Relaxed surfaces of La2SnOSRa (P4/nmm)

Miller indices refer to the conventional cell with roughly a = 4.7 Å, c = 15.8 Å. A slab's termination, or an adsorbate's site, needn't be the most stable one. Unless it was free, the lattice is the bulk crystal's, which may come from another functional.

A (001) slab (4 La, 2 O, 2 Ra, 2 S and 2 Sn atoms), relaxed in r2SCAN+rVV10:
12
Lattice="4.727 0 0 0 4.727 0 0 0 28.551" pbc="T T F"
Ra 3.545 3.545 8.01
S 1.182 1.182 8.127
La 1.182 1.182 11.09
Sn 3.545 3.545 11.57
O 1.182 1.182 13.49
La 3.545 1.182 14.276
La 1.182 3.545 14.276
O 3.545 3.545 15.061
Sn 1.182 1.182 16.981
La 3.545 3.545 17.461
S 3.545 3.545 20.424
Ra 1.182 1.182 20.541

A (001) slab with La4Ra2Sn2O2 beyond the crystal's formula (16 La, 8 O, 8 Ra, 6 S and 8 Sn atoms), relaxed in r2SCAN+rVV10:
46
Lattice="4.727 0 0 0 9.454 0 0 0 44.4136" pbc="T T F"
Ra 3.545 1.032 7.979
Ra 3.545 6.061 7.979
S 1.182 8.274 8.084
La 1.182 8.273 11.14
La 1.182 3.546 11.194
Sn 3.545 1.192 11.527
Sn 3.545 5.899 11.526
O 1.182 3.546 13.475
O 1.182 8.273 13.488
La 1.182 1.174 14.301
La 3.545 3.545 14.308
La 1.182 5.917 14.301
La 3.545 8.273 14.292
O 3.545 1.181 15.057
O 3.545 5.91 15.057
Sn 1.182 3.545 16.969
Sn 1.182 8.272 16.975
La 3.545 1.179 17.461
La 3.545 5.911 17.461
S 3.545 1.182 20.504
S 3.545 5.909 20.502
Ra 1.182 3.545 20.585
Ra 1.182 8.273 20.589
Ra 3.545 1.182 23.829
Ra 3.545 5.908 23.825
S 1.182 3.545 23.909
S 1.182 8.272 23.911
La 1.182 3.548 26.953
La 1.182 8.27 26.953
Sn 3.545 1.182 27.444
Sn 3.545 5.909 27.438
O 1.182 3.546 29.356
O 1.182 8.271 29.357
La 1.182 1.182 30.105
La 3.545 3.553 30.112
La 1.182 5.908 30.121
La 3.545 8.264 30.113
O 3.545 1.181 30.939
O 3.545 5.908 30.925
Sn 1.182 3.535 32.887
Sn 1.182 8.282 32.887
La 3.545 1.181 33.219
La 3.545 5.908 33.274
S 3.545 5.907 36.33
Ra 1.182 3.695 36.435
Ra 1.182 8.12 36.435
